Relaxed structures from a DFT study of interstitial O in amorphous InGaZnO4

They can include metastable forms and reference structures, such as a clean host or a free molecule. Learned potentials proposed many of the starting structures, and made any amorphous part.

A periodic cell (Ga24In24O97Zn24, charge -2), relaxed in HSE06:
169
Lattice="12.8387 0 0 0 12.8387 0 0 0 12.8387" pbc="T T T"
O 2.44 6.085 0.149
O 12.606 9.344 0.217
In 6.634 12.123 0.161
In 12.658 12.601 0.226
O 6.766 3.815 0.448
O 7.011 9.901 0.447
O 9.844 6.655 0.508
Zn 3.045 10.602 0.504
O 5.532 0.997 0.57
Zn 11.414 2.781 0.621
In 0.814 7.664 0.738
In 8.452 8.254 0.701
O 9.865 9.794 0.665
Ga 5.322 2.763 0.798
In 1.687 2.343 0.853
O 2.753 8.563 0.953
O 5.015 6.115 1.119
Zn 9.36 11.678 1.137
O 4.762 11.218 1.298
O 1.479 11.632 1.326
Zn 8.493 3.465 1.447
O 12.673 1.556 1.582
Ga 3.449 5.204 1.577
O 11.224 11.971 1.664
Zn 11.596 10.027 1.769
Zn 10.861 6.003 2.033
Zn 4.49 0.142 2.052
O 2.018 3.999 2.103
O 10.511 4.033 2.062
O 7.639 11.969 2.084
O 2.741 1.154 2.345
O 12.755 6.644 2.322
O 4.7 3.536 2.461
In 6.239 10.086 2.482
O 7.639 8.322 2.627
Zn 6.097 6.796 2.712
O 7.678 2.301 2.833
O 7.624 5.323 2.818
Ga 3.122 8.155 2.793
O 2.887 6.318 3.023
Ga 1.843 12.395 2.962
Zn 11.81 0.475 3.053
O 4.888 8.491 3.119
Ga 7.368 0.525 3.325
O 5.569 0.594 3.547
O 1.673 8.981 3.505
In 6.431 3.811 3.627
In 0.889 5.234 3.592
O 10.09 6.785 3.627
O 11.315 9.373 3.585
In 3.109 2.746 3.655
Ga 10.67 3.254 3.72
Zn 9.313 8.551 3.717
O 10.403 1.48 3.82
Zn 12.773 8.115 3.848
O 3.144 11.696 4.043
O 0.476 12.755 4.1
Ga 8.761 5.737 4.205
O 12.373 3.747 4.279
O 5.441 5.721 4.347
O 6.164 10.441 4.536
O 9.332 4.053 4.757
O 2.42 4.364 4.776
O 8.182 12.574 4.796
Ga 3.652 5.738 4.936
Zn 2.196 10.213 4.909
O 0.147 6.634 5.042
Zn 4.472 12.801 5.037
Zn 5.048 8.925 5.147
O 3.829 1.83 5.301
O 9.03 9.537 5.32
Zn 9.774 0.657 5.494
O 3.471 7.454 5.491
In 11.006 10.128 5.594
O 6.693 3.602 5.684
O 8.175 6.372 5.84
Ga 7.149 11.371 5.752
O 11.046 12.137 5.878
O 0.546 10.299 6.007
Ga 8.489 3.283 6.232
In 0.241 12.396 6.208
In 12.519 3.226 6.265
O 3.658 9.927 6.282
In 6.167 6.043 6.436
O 5.88 12.642 6.468
O 10.615 2.612 6.565
O 6.165 8.149 6.586
In 4.747 3.007 6.657
O 4.283 5.022 6.683
Zn 8.111 8.582 6.696
O 0.555 1.517 6.842
Ga 12.781 6.417 6.795
O 8.457 1.514 6.931
O 2.449 12.553 7.009
O 0.731 4.73 7.157
In 3.001 8.108 7.348
O 11.414 8.981 7.269
Zn 9.341 5.982 7.404
O 7.463 10.518 7.444
Ga 6.853 0.871 7.598
O 11.254 5.861 7.708
O 0.941 7.667 7.714
Ga 3.237 11.082 7.652
O 8.608 4.214 7.843
Ga 2.018 1.245 7.905
Ga 0.221 9.728 7.893
O 3.113 2.678 7.998
O 6.014 2.415 8.151
Zn 5.895 9.489 8.168
O 8.926 7.66 8.315
O 12.537 11.503 8.289
In 2.329 4.514 8.421
In 9.993 2.227 8.473
O 2.088 9.835 8.488
O 6.201 5.888 8.61
O 2.974 6.378 8.806
O 4.467 8.412 8.881
Zn 10.535 8.729 8.977
O 4.506 11.131 8.953
O 7.138 0.095 9.22
O 11.862 3.15 9.256
In 6.972 3.897 9.316
Ga 11.738 4.979 9.257
Ga 4.712 6.641 9.386
O 10.311 0.465 9.512
In 7.95 11.087 9.549
O 1.331 0.788 9.562
Ga 1.015 7.515 9.632
Ga 11.35 11.809 9.605
O 12.597 8.904 9.748
O 0.537 5.712 9.759
O 9.933 10.541 9.785
O 7.061 9.158 9.947
Zn 5.35 12.593 9.968
O 8.697 2.662 10.076
In 8.082 7.299 10.182
Zn 3.473 9.781 10.161
O 2.238 3.637 10.415
O 3.974 0.968 10.61
O 10.569 5.348 10.616
In 0.163 2.122 10.72
O 5.374 3.81 10.689
O 7.752 5.306 10.792
Ga 2.408 0.022 10.893
O 10.017 8.104 10.938
Ga 3.875 2.831 10.95
O 2.019 8.142 11.057
O 6.279 11.301 11.139
O 4.579 6.47 11.188
Zn 9.219 4.153 11.33
Zn 0.66 9.921 11.293
O 12.041 11.356 11.325
In 9.499 1.188 11.4
O 2.371 11.085 11.355
In 1.223 5.077 11.671
Ga 6.224 9.384 11.67
Zn 10.686 9.877 11.731
Ga 10.859 6.72 11.824
O 4.422 9.184 11.812
O 11.534 1.222 11.905
O 7.088 7.548 12.089
O 1.444 0.921 12.165
In 6.114 5.473 12.204
O 12.605 6.513 12.228
Ga 3.492 7.6 12.211
O 8.63 12.481 12.333
O 0.241 3.456 12.414
O 9.552 2.893 12.73
O 3.643 3.106 12.812
